Relaxed structures from a DFT study of these cases:
- bulk wurtzite Al0.67Sc0.33N; ordered alloy with zigzag chains of the rarer cation, stress-free
- bulk fcc Al; stress-free
- a shorted capacitor of wurtzite Al0.67Sc0.33N (0001) between Al(111) electrodes; 8 cation planes thick, ordered alloy with zigzag chains of the rarer cation, fcc Al strained to fit the film, abrupt single-domain model

They can include metastable forms, forms that only their symmetry keeps from distorting, and reference structures, such as a clean host or a free molecule. Many lattices were held, and may come from another functional. Learned potentials proposed many of the starting structures, and made any amorphous part.

A periodic stack of film and electrode (36 Al, 21 N, 3 O and 8 Sc atoms), relaxed in r2SCAN+rVV10 with its third lattice vector free:
68
Lattice="5.6364 0 0 -2.8182 4.9051 0 1.7316 -0.3283 31.9758" pbc="T T T"
Al 2.818 1.623 0.027
Al -0.002 3.144 0.039
N 2.887 1.724 1.897
N 0.067 3.041 1.905
N 2.642 4.835 1.995
Sc -0.918 4.836 2.29
Al 4.668 1.59 2.444
Al 1.851 3.173 2.442
N 4.598 1.7 4.335
N 1.781 3.063 4.334
N -0.817 4.834 4.528
Sc 2.741 4.834 4.81
Al 2.815 1.609 4.89
Al -0.003 3.155 4.889
N 2.894 1.714 6.786
N 0.076 3.052 6.785
N 5.479 -0.07 7.012
Sc 1.937 -0.07 7.245
Al 4.669 1.615 7.36
Al 1.851 3.151 7.36
N 4.59 1.715 9.249
N 1.772 3.051 9.248
N 2.008 -0.07 9.465
Sc 5.55 -0.07 9.699
Al 2.815 1.615 9.82
Al -0.003 3.151 9.82
N 2.894 1.718 11.705
N 0.078 3.047 11.705
N 5.473 -0.07 11.939
Sc 1.94 -0.071 12.148
Al 4.664 1.619 12.284
Al 1.847 3.145 12.287
N 4.584 1.73 14.171
N 1.769 3.033 14.175
N 2.035 -0.074 14.372
Sc 5.563 -0.066 14.564
Al 2.817 1.6 14.74
Al -0.004 3.155 14.738
O 5.281 -0.079 16.614
O 2.903 1.823 16.558
O 0.118 2.943 16.557
Al 1.828 3.189 17.354
Sc 1.813 -0.141 17.489
Al 4.604 1.542 17.553
Al 3.244 0.557 19.823
Al 4.554 3.069 19.808
Al 6.043 0.643 19.856
Al 1.757 3.031 19.872
Al 0.354 2.195 22.145
Al 3.181 2.207 22.133
Al 1.762 4.635 22.137
Al -1.051 4.661 22.231
Al 4.563 1.319 24.414
Al 1.736 1.359 24.53
Al 0.353 3.771 24.52
Al 3.147 3.757 24.52
Al 3.203 0.455 26.746
Al 5.941 0.511 26.763
Al 4.513 2.85 26.751
Al 1.725 2.921 27.158
Al -1.069 4.494 28.748
Al 6.003 1.758 29.461
Al 3.283 2.268 29.473
Al 1.36 4.546 29.641
N 6.287 1.458 31.357
N 3.456 2.659 31.363
N 1.003 4.504 31.634
Sc 4.472 4.507 31.668

A periodic stack of film and electrode (36 Al, 21 N, 3 O and 8 Sc atoms), relaxed in r2SCAN+rVV10 with its third lattice vector free:
68
Lattice="5.6364 0 0 -2.8182 4.9051 0 -0.6291 -2.3248 32.7268" pbc="T T T"
Al 2.992 1.567 0.07
Al 0.173 3.133 0.064
N -0.024 -0.105 1.889
N 3.04 1.679 1.905
N 0.219 3.017 1.901
Sc 2.022 -0.105 2.363
Al -0.801 1.535 2.457
Al 2.016 3.16 2.454
N -0.869 1.652 4.339
N 1.948 3.041 4.338
N 2.149 -0.106 4.529
Sc 0.08 -0.106 4.926
Al 2.977 1.575 4.932
Al 0.158 3.119 4.933
N 3.058 1.678 6.818
N 0.24 3.017 6.819
N 0.008 -0.105 7.057
Sc 2.105 -0.105 7.364
Al -0.805 1.584 7.444
Al 2.013 3.111 7.444
N -0.884 1.681 9.318
N 1.935 3.015 9.317
N 2.173 -0.105 9.518
Sc 0.076 -0.105 9.842
Al 2.978 1.581 9.932
Al 0.161 3.115 9.932
N 3.057 1.686 11.802
N 0.241 3.012 11.802
N -0.003 -0.104 12.01
Sc 2.103 -0.104 12.31
Al -0.809 1.586 12.421
Al 2.011 3.113 12.426
N -0.889 1.696 14.296
N 1.931 3.006 14.306
N 2.192 -0.103 14.444
Sc 0.097 -0.097 14.753
Al 2.976 1.564 14.912
Al 0.152 3.133 14.911
N 3.035 1.667 16.808
N 0.212 3.031 16.806
N -0.011 -0.091 16.856
Al 2.019 3.166 17.341
Sc 2.035 -0.106 17.417
Al -0.805 1.545 17.379
Al -0.89 3.012 20.023
Al 3.406 0.54 20.079
Al 0.574 0.602 20.06
Al 1.964 3.024 20.064
Al -0.813 -0.254 22.379
Al 1.991 -0.253 22.409
Al -2.228 2.199 22.358
Al 0.571 2.209 22.359
Al 0.584 -1.104 24.722
Al 3.42 -1.104 24.717
Al -0.818 1.368 24.709
Al 1.997 1.367 24.718
Al 0.606 0.532 27.032
Al 3.434 0.534 27.028
Al -0.806 2.96 27.048
Al 2.016 2.971 27.074
Al 2.015 -0.292 29.322
Al -0.785 -0.284 29.371
Al -2.227 2.159 29.41
Al 0.597 2.177 29.417
Sc -3.354 2.477 32.224
O -1.535 -0.567 32.331
O 1.284 0.615 32.341
O -1.189 2.479 32.6
